Relaxed structures: Fm-3m Al(100) on P21/c La2Si2O7(100)

15 cells of Al(100) on 1 of La2Si2O7(100), with [011] along [010]; the film is strained by +3.6% and +0.8% in the plane and −2.2% along its normal. The learned potential PET-MAD placed the film on the substrate, for up to three pairs of terminations. DFT then relaxed up to 6 Å on each side of the interface, with the rest of the substrate held and the rest of the film rigid, and the same atoms of each slab alone.

The slab of P21/c La2Si2O7(100) alone (32 La, 112 O and 32 Si atoms), relaxed in r2SCAN+rVV10:
176
Lattice="8.7458 0 0 0 14.1771 0 0 0 33.6" pbc="T T F"
O 1.281 1.948 7.202
La 1.663 4.303 7.172
O 3.092 9.034 7.204
La 2.709 11.393 7.173
O 2.384 6.43 7.661
O 1.987 13.521 7.654
O 3.698 3.902 8.04
O 0.673 10.988 8.037
Si 2.088 0.877 8.122
O 8.281 4.129 8.088
Si 2.285 7.965 8.125
O 4.836 11.219 8.086
O 3.643 1.284 8.342
O 0.731 8.373 8.349
La 7.81 1.668 8.62
La 5.305 8.758 8.619
Si 4.248 2.674 8.944
O 5.564 6.378 8.939
Si 0.123 9.764 8.947
O 7.553 13.463 8.939
O 5.831 2.572 9.049
O 7.285 9.66 9.056
O 1.298 0.955 9.581
Si 8.584 4.498 9.647
O 3.079 8.045 9.581
Si 4.533 11.587 9.646
O 1.46 4.509 9.679
O 2.91 11.603 9.674
La 3.496 5.584 10.024
La 0.874 12.674 10.025
O 7.968 5.913 10.133
O 5.149 13.001 10.137
Si 6.413 6.328 10.325
Si 6.704 13.416 10.325
O 3.777 2.992 10.479
O 0.597 10.085 10.48
O 8.142 3.244 10.574
O 4.973 10.332 10.572
O 6.921 0.714 10.941
O 6.198 7.801 10.943
O 5.653 5.267 11.318
O 7.465 12.357 11.319
La 1.661 2.329 11.651
La 2.712 9.419 11.652
La 5.998 2.746 11.81
La 7.12 9.833 11.81
O 3.01 6.812 12.142
O 1.364 13.902 12.142
O 2.318 4.328 12.912
O 2.055 11.416 12.912
O 3.637 1.95 12.995
O 0.736 9.039 12.995
O 8.451 2.071 13.131
O 4.668 9.16 13.131
Si 2.225 5.902 13.242
Si 2.147 12.991 13.242
O 5.873 0.82 13.447
O 0.685 6.373 13.428
O 7.246 7.908 13.447
O 3.688 13.462 13.428
La 5.317 6.678 13.501
La 7.801 13.766 13.501
Si 4.311 0.732 13.832
Si 0.062 7.821 13.832
O 5.648 4.125 13.919
O 7.47 11.214 13.919
O 3.097 6.072 14.632
O 1.275 13.161 14.632
Si 8.684 2.377 14.719
Si 4.435 9.466 14.719
O 1.5 2.289 15.104
La 3.428 3.52 15.05
O 8.061 3.825 15.123
O 2.873 9.378 15.104
La 0.945 10.609 15.05
O 5.058 10.913 15.123
Si 6.52 4.295 15.31
Si 6.598 11.384 15.31
O 4.078 1.038 15.42
O 0.295 8.127 15.42
O 8.01 1.159 15.556
O 6.428 5.87 15.639
O 5.109 8.247 15.556
O 6.691 12.958 15.639
O 5.727 3.389 16.414
O 7.392 10.478 16.414
La 1.67 0.317 16.683
La 2.703 7.405 16.683
La 6.043 0.753 16.895
La 7.076 7.841 16.895
O 3.019 4.769 17.163
O 1.354 11.857 17.163
O 2.318 2.288 17.938
O 2.055 9.377 17.938
O 0.736 7 18.022
O 3.637 14.088 18.022
O 8.451 0.032 18.158
O 4.668 7.12 18.158
Si 2.225 3.863 18.268
Si 2.147 10.951 18.268
O 0.685 4.333 18.454
La 5.317 4.638 18.527
O 7.246 5.869 18.473
O 3.688 11.422 18.454
La 7.801 11.726 18.527
O 5.873 12.957 18.473
O 5.648 2.086 18.945
Si 0.062 5.781 18.858
O 7.47 9.175 18.945
Si 4.311 12.87 18.858
Si 8.684 0.337 19.746
O 3.097 4.033 19.659
Si 4.435 7.426 19.746
O 1.275 11.121 19.659
O 1.5 0.25 20.131
La 3.428 1.481 20.076
O 8.061 1.785 20.149
O 2.873 7.338 20.131
La 0.945 8.569 20.076
O 5.058 8.874 20.149
Si 6.52 2.256 20.336
Si 6.598 9.344 20.336
O 0.295 6.087 20.446
O 4.078 13.176 20.446
O 5.109 6.208 20.582
O 8.01 13.296 20.582
O 6.428 3.83 20.666
O 6.691 10.919 20.666
O 5.733 1.349 21.443
O 7.385 8.437 21.443
La 2.767 5.408 21.754
La 1.604 12.496 21.753
La 7.087 5.829 21.911
La 6.032 12.918 21.912
O 3.097 2.886 22.26
O 1.274 9.976 22.26
O 2.551 0.346 22.656
O 1.818 7.436 22.655
O 0.627 4.921 22.999
O 3.744 12.01 22.999
O 4.954 5.162 23.106
O 8.165 12.252 23.107
Si 2.338 1.829 23.257
Si 2.033 8.918 23.257
O 0.776 2.243 23.442
O 3.595 9.331 23.441
La 5.263 2.581 23.555
La 7.855 9.67 23.554
O 7.29 3.685 23.85
O 5.828 10.774 23.847
Si 0.164 3.665 23.915
Si 4.208 10.754 23.914
O 5.68 0.113 23.987
O 7.437 7.202 23.986
O 3.186 1.785 24.649
Si 4.494 5.479 24.642
O 2.908 5.569 24.583
O 1.186 8.874 24.649
Si 8.623 12.568 24.645
O 1.463 12.657 24.59
La 0.922 6.504 24.921
La 3.45 13.592 24.922
O 5.098 6.872 25.251
O 8.019 13.961 25.253
Si 6.461 0.201 25.445
Si 6.656 7.29 25.444
O 0.453 4.028 25.48
O 5.063 4.252 25.54
O 3.919 11.115 25.48
O 8.053 11.34 25.541
O 6.369 1.738 25.905
O 6.747 8.827 25.904
La 7.096 3.875 26.407
O 7.477 6.24 26.38
La 6.021 10.963 26.408
O 5.638 13.329 26.381

The strained slab of Fm-3m Al(100) alone (90 Al atoms), relaxed in r2SCAN+rVV10:
90
Lattice="8.7458 0 0 0 14.1771 0 0 0 23.04" pbc="T T F"
Al 2.507 2.587 6.637
Al 5.422 2.587 6.637
Al 8.337 2.587 6.637
Al 2.507 5.422 6.637
Al 5.422 5.422 6.637
Al 8.337 5.422 6.637
Al 2.507 8.258 6.637
Al 5.422 8.258 6.637
Al 8.337 8.258 6.637
Al 2.507 11.093 6.637
Al 5.422 11.093 6.637
Al 8.337 11.093 6.637
Al 2.507 13.928 6.637
Al 5.422 13.928 6.637
Al 8.337 13.928 6.637
Al 1.049 1.169 8.587
Al 3.964 1.169 8.587
Al 6.88 1.169 8.587
Al 1.049 4.005 8.587
Al 3.964 4.005 8.587
Al 6.88 4.005 8.587
Al 1.049 6.84 8.587
Al 3.964 6.84 8.587
Al 6.88 6.84 8.587
Al 1.049 9.676 8.587
Al 3.964 9.676 8.587
Al 6.88 9.676 8.587
Al 1.049 12.511 8.587
Al 3.964 12.511 8.587
Al 6.88 12.511 8.587
Al 2.507 2.588 10.5
Al 5.422 2.588 10.5
Al 8.337 2.588 10.5
Al 2.507 5.423 10.5
Al 5.422 5.423 10.5
Al 8.337 5.423 10.5
Al 2.507 8.258 10.5
Al 5.422 8.258 10.5
Al 8.337 8.258 10.5
Al 2.507 11.094 10.5
Al 5.422 11.094 10.5
Al 8.337 11.094 10.5
Al 2.507 13.929 10.5
Al 5.422 13.929 10.5
Al 8.337 13.929 10.5
Al 1.05 1.171 12.512
Al 3.965 1.171 12.512
Al 6.88 1.171 12.512
Al 1.05 4.006 12.512
Al 3.965 4.006 12.512
Al 6.88 4.006 12.512
Al 1.05 6.841 12.512
Al 3.965 6.841 12.512
Al 6.88 6.841 12.512
Al 1.05 9.677 12.512
Al 3.965 9.677 12.512
Al 6.88 9.677 12.512
Al 1.05 12.512 12.512
Al 3.965 12.512 12.512
Al 6.88 12.512 12.512
Al 2.507 2.586 14.488
Al 5.422 2.586 14.488
Al 8.337 2.586 14.488
Al 2.507 5.422 14.488
Al 5.422 5.422 14.488
Al 8.337 5.422 14.488
Al 2.507 8.257 14.488
Al 5.422 8.257 14.488
Al 8.337 8.257 14.488
Al 2.507 11.092 14.488
Al 5.422 11.092 14.488
Al 8.337 11.092 14.488
Al 2.507 13.928 14.488
Al 5.422 13.928 14.488
Al 8.337 13.928 14.488
Al 1.048 1.167 16.483
Al 3.963 1.167 16.483
Al 6.878 1.167 16.483
Al 1.048 4.002 16.483
Al 3.963 4.002 16.483
Al 6.878 4.002 16.483
Al 1.048 6.838 16.483
Al 3.963 6.838 16.483
Al 6.878 6.838 16.483
Al 1.048 9.673 16.483
Al 3.963 9.673 16.483
Al 6.878 9.673 16.483
Al 1.048 12.509 16.483
Al 3.963 12.509 16.483
Al 6.878 12.509 16.483
